Relaxed structures: Fm-3m Na2O(110) on P-3m1 Cs2PtC2(10-10)

4 cells of Na2O(110) on 3 of Cs2PtC2(10-10), with [001] along [1-210]; the film is strained by +3.2% and +1.0% in the plane and −0.9% along its normal. The learned potential PET-MAD placed the film on the substrate, for up to three pairs of terminations. DFT then relaxed up to 6 Å on each side of the interface, with the rest of the substrate held and the rest of the film rigid, and the same atoms of each slab alone.

The interface (30 C, 30 Cs, 80 Na, 40 O and 15 Pt atoms), relaxed in r2SCAN+rVV10:
195
Lattice="0 5.6382 0 -15.5961 0 0 0 0 56" pbc="T T F"
Cs -11.988 2.84 6.773
Cs -6.789 2.84 6.773
Cs -1.591 2.84 6.773
Pt -15.306 0.009 8.334
C -13.341 0.009 8.345
Pt -10.108 0.009 8.334
C -8.142 0.009 8.345
Pt -4.909 0.009 8.334
C -2.943 0.009 8.345
C -12.074 0.014 8.365
C -6.875 0.014 8.365
C -1.677 0.014 8.365
Cs -14.164 2.823 10.019
Cs -8.965 2.823 10.019
Cs -3.767 2.823 10.019
Cs -11.837 0 11.587
Cs -6.638 0 11.587
Cs -1.439 0 11.587
C -13.631 2.819 13.215
C -12.362 2.819 13.215
Pt -10.397 2.819 13.215
C -8.433 2.819 13.215
C -7.164 2.819 13.215
Pt -5.199 2.819 13.215
C -3.234 2.819 13.215
C -1.965 2.819 13.215
Pt 0 2.819 13.215
Cs -14.157 0 14.843
Cs -8.958 0 14.843
Cs -3.76 0 14.843
Cs -11.837 2.819 16.47
Cs -6.638 2.819 16.47
Cs -1.439 2.819 16.47
C -13.631 0 18.098
C -12.362 0 18.098
Pt -10.397 0 18.098
C -8.433 0 18.098
C -7.164 0 18.098
Pt -5.199 0 18.098
C -3.234 0 18.098
C -1.965 0 18.098
Pt 0 0 18.098
Cs -14.157 2.819 19.726
Cs -8.958 2.819 19.726
Cs -3.76 2.819 19.726
Cs -11.837 0 21.353
Cs -6.638 0 21.353
Cs -1.439 0 21.353
C -13.631 2.819 22.981
C -12.362 2.819 22.981
Pt -10.397 2.819 22.981
C -8.433 2.819 22.981
C -7.164 2.819 22.981
Pt -5.199 2.819 22.981
C -3.234 2.819 22.981
C -1.965 2.819 22.981
Pt 0 2.819 22.981
Cs -14.169 5.624 24.627
Cs -8.941 5.622 24.645
Cs -3.816 5.625 24.648
Cs -11.831 2.774 26.172
Cs -1.391 2.784 26.168
Cs -6.625 2.772 26.305
C -13.895 5.582 27.891
C -12.628 5.58 27.895
Pt -10.666 5.566 27.895
C -8.691 5.559 27.917
C -3.496 5.572 27.901
C -2.229 5.58 27.918
Pt -0.268 5.586 27.942
C -7.425 5.569 27.982
Pt -5.457 5.573 27.973
Cs -14.15 2.747 29.196
Cs -3.528 2.735 29.239
Cs -9.201 2.719 29.269
Na -0.764 1.084 31.747
Na -12.331 1.086 31.824
Na -4.745 1.067 31.888
Na -0.758 3.733 31.945
Na -8.447 1.064 31.983
O -14.348 2.446 32.031
O -2.725 2.443 32.049
Na -12.341 3.732 31.991
O -10.407 2.44 32.096
Na -4.728 3.729 32.068
O -6.594 2.423 32.221
Na -8.453 3.727 32.15
Na -14.377 1.008 33.804
Na -2.681 1.008 33.83
O -12.406 5.247 33.8
O -0.732 5.242 33.776
Na -10.467 1.014 33.892
Na -2.681 3.847 33.884
Na -14.371 3.85 33.857
Na -10.47 3.853 33.935
O -8.516 5.246 33.897
O -4.634 5.241 33.859
Na -6.562 1.002 33.975
Na -6.563 3.848 34.013
Na -12.439 1.02 35.777
Na -8.534 1.024 35.821
Na -4.597 1.02 35.806
Na -0.722 1.019 35.764
O -14.373 2.427 35.806
O -10.481 2.427 35.836
O -2.667 2.425 35.819
Na -12.437 3.825 35.8
Na -8.534 3.822 35.84
Na -4.6 3.821 35.828
Na -0.721 3.824 35.787
O -6.569 2.425 35.874
Na -14.371 1.015 37.731
Na -10.472 1.015 37.731
Na -6.573 1.015 37.731
Na -2.674 1.015 37.731
Na -14.371 3.834 37.731
Na -10.472 3.834 37.731
Na -6.573 3.834 37.731
Na -2.674 3.834 37.731
O -12.422 5.244 37.731
O -8.523 5.244 37.731
O -4.623 5.244 37.731
O -0.725 5.244 37.731
Na -12.422 1.015 39.644
Na -8.523 1.015 39.644
Na -4.623 1.015 39.644
Na -0.725 1.015 39.644
O -14.371 2.425 39.644
O -10.472 2.425 39.644
O -6.573 2.425 39.644
O -2.674 2.425 39.644
Na -12.422 3.834 39.644
Na -8.523 3.834 39.644
Na -4.623 3.834 39.644
Na -0.725 3.834 39.644
Na -14.371 1.015 41.557
Na -10.472 1.015 41.557
Na -6.573 1.015 41.557
Na -2.674 1.015 41.557
Na -14.371 3.834 41.557
Na -10.472 3.834 41.557
Na -6.573 3.834 41.557
Na -2.674 3.834 41.557
O -12.422 5.244 41.557
O -8.523 5.244 41.557
O -4.623 5.244 41.557
O -0.725 5.244 41.557
Na -12.422 1.015 43.469
Na -8.523 1.015 43.469
Na -4.623 1.015 43.469
Na -0.725 1.015 43.469
O -14.371 2.425 43.469
O -10.472 2.425 43.469
O -6.573 2.425 43.469
O -2.674 2.425 43.469
Na -12.422 3.834 43.469
Na -8.523 3.834 43.469
Na -4.623 3.834 43.469
Na -0.725 3.834 43.469
O -12.42 5.244 45.349
O -8.521 5.244 45.349
O -4.622 5.244 45.349
O -0.723 5.244 45.349
Na -14.371 1.008 45.369
Na -10.472 1.008 45.369
Na -6.573 1.008 45.369
Na -2.674 1.008 45.369
Na -14.371 3.842 45.369
Na -10.472 3.842 45.369
Na -6.573 3.842 45.369
Na -2.674 3.842 45.369
Na -12.422 1.024 47.263
Na -8.523 1.024 47.263
Na -4.624 1.024 47.263
Na -0.725 1.024 47.263
Na -12.421 3.825 47.261
Na -8.522 3.825 47.261
Na -4.623 3.825 47.261
Na -0.724 3.825 47.261
O -14.372 2.425 47.355
O -10.473 2.425 47.355
O -6.574 2.425 47.355
O -2.675 2.425 47.355
O -12.42 5.243 49.052
O -8.521 5.243 49.052
O -4.622 5.243 49.052
O -0.723 5.243 49.052
Na -14.369 0.887 49.212
Na -10.47 0.887 49.212
Na -6.571 0.887 49.212
Na -2.672 0.887 49.212
Na -14.368 3.957 49.215
Na -10.469 3.957 49.215
Na -6.57 3.957 49.215
Na -2.671 3.957 49.215

The strained slab of Fm-3m Na2O(110) alone (80 Na and 40 O atoms), relaxed in r2SCAN+rVV10:
120
Lattice="0 5.6382 0 -15.5961 0 0 0 0 30.24" pbc="T T F"
Na -12.429 1.122 6.506
Na -8.53 1.122 6.506
Na -4.631 1.122 6.506
Na -0.732 1.122 6.506
Na -12.431 3.69 6.507
Na -8.532 3.69 6.507
Na -4.633 3.69 6.507
Na -0.734 3.69 6.507
O -14.38 2.408 6.668
O -10.481 2.408 6.668
O -6.582 2.408 6.668
O -2.683 2.408 6.668
O -12.432 5.227 8.365
O -8.534 5.227 8.365
O -4.634 5.227 8.365
O -0.735 5.227 8.365
Na -14.381 0.989 8.458
Na -10.482 0.989 8.458
Na -6.583 0.989 8.458
Na -2.684 0.989 8.458
Na -14.381 3.827 8.457
Na -10.482 3.827 8.457
Na -6.583 3.827 8.457
Na -2.684 3.827 8.457
Na -12.432 1.005 10.351
Na -8.533 1.005 10.351
Na -4.634 1.005 10.351
Na -0.735 1.005 10.351
O -14.38 2.408 10.371
O -10.481 2.408 10.371
O -6.582 2.408 10.371
O -2.683 2.408 10.371
Na -12.432 3.809 10.351
Na -8.533 3.809 10.351
Na -4.634 3.809 10.351
Na -0.735 3.809 10.351
Na -14.381 0.998 12.25
Na -10.482 0.998 12.25
Na -6.583 0.998 12.25
Na -2.684 0.998 12.25
Na -14.381 3.817 12.25
Na -10.482 3.817 12.25
Na -6.583 3.817 12.25
Na -2.684 3.817 12.25
O -12.432 5.227 12.25
O -8.533 5.227 12.25
O -4.634 5.227 12.25
O -0.735 5.227 12.25
Na -12.432 0.998 14.163
Na -8.533 0.998 14.163
Na -4.634 0.998 14.163
Na -0.735 0.998 14.163
O -14.381 2.408 14.163
O -10.482 2.408 14.163
O -6.583 2.408 14.163
O -2.684 2.408 14.163
Na -12.432 3.817 14.163
Na -8.533 3.817 14.163
Na -4.634 3.817 14.163
Na -0.735 3.817 14.163
Na -14.381 0.998 16.076
Na -10.482 0.998 16.076
Na -6.583 0.998 16.076
Na -2.684 0.998 16.076
Na -14.381 3.817 16.076
Na -10.482 3.817 16.076
Na -6.583 3.817 16.076
Na -2.684 3.817 16.076
O -12.432 5.227 16.076
O -8.533 5.227 16.076
O -4.634 5.227 16.076
O -0.735 5.227 16.076
Na -12.432 0.998 17.988
Na -8.533 0.998 17.988
Na -4.634 0.998 17.988
Na -0.735 0.998 17.988
O -14.381 2.408 17.988
O -10.482 2.408 17.988
O -6.583 2.408 17.988
O -2.684 2.408 17.988
Na -12.432 3.817 17.988
Na -8.533 3.817 17.988
Na -4.634 3.817 17.988
Na -0.735 3.817 17.988
Na -14.382 0.991 19.888
Na -10.483 0.991 19.888
Na -6.584 0.991 19.888
Na -2.684 0.991 19.888
Na -14.381 3.825 19.888
Na -10.482 3.825 19.888
Na -6.583 3.825 19.888
Na -2.684 3.825 19.888
O -12.431 5.227 19.868
O -8.531 5.227 19.868
O -4.633 5.227 19.868
O -0.734 5.227 19.868
Na -12.432 1.007 21.782
Na -8.533 1.007 21.782
Na -4.634 1.007 21.782
Na -0.735 1.007 21.782
Na -12.431 3.808 21.78
Na -8.532 3.808 21.78
Na -4.633 3.808 21.78
Na -0.734 3.808 21.78
O -14.382 2.407 21.874
O -10.483 2.407 21.874
O -6.584 2.407 21.874
O -2.685 2.407 21.874
O -12.43 5.226 23.571
O -8.531 5.226 23.571
O -4.632 5.226 23.571
O -0.733 5.226 23.571
Na -14.38 0.87 23.731
Na -10.481 0.87 23.731
Na -6.582 0.87 23.731
Na -2.683 0.87 23.731
Na -14.379 3.94 23.734
Na -10.479 3.94 23.734
Na -6.581 3.94 23.734
Na -2.682 3.94 23.734
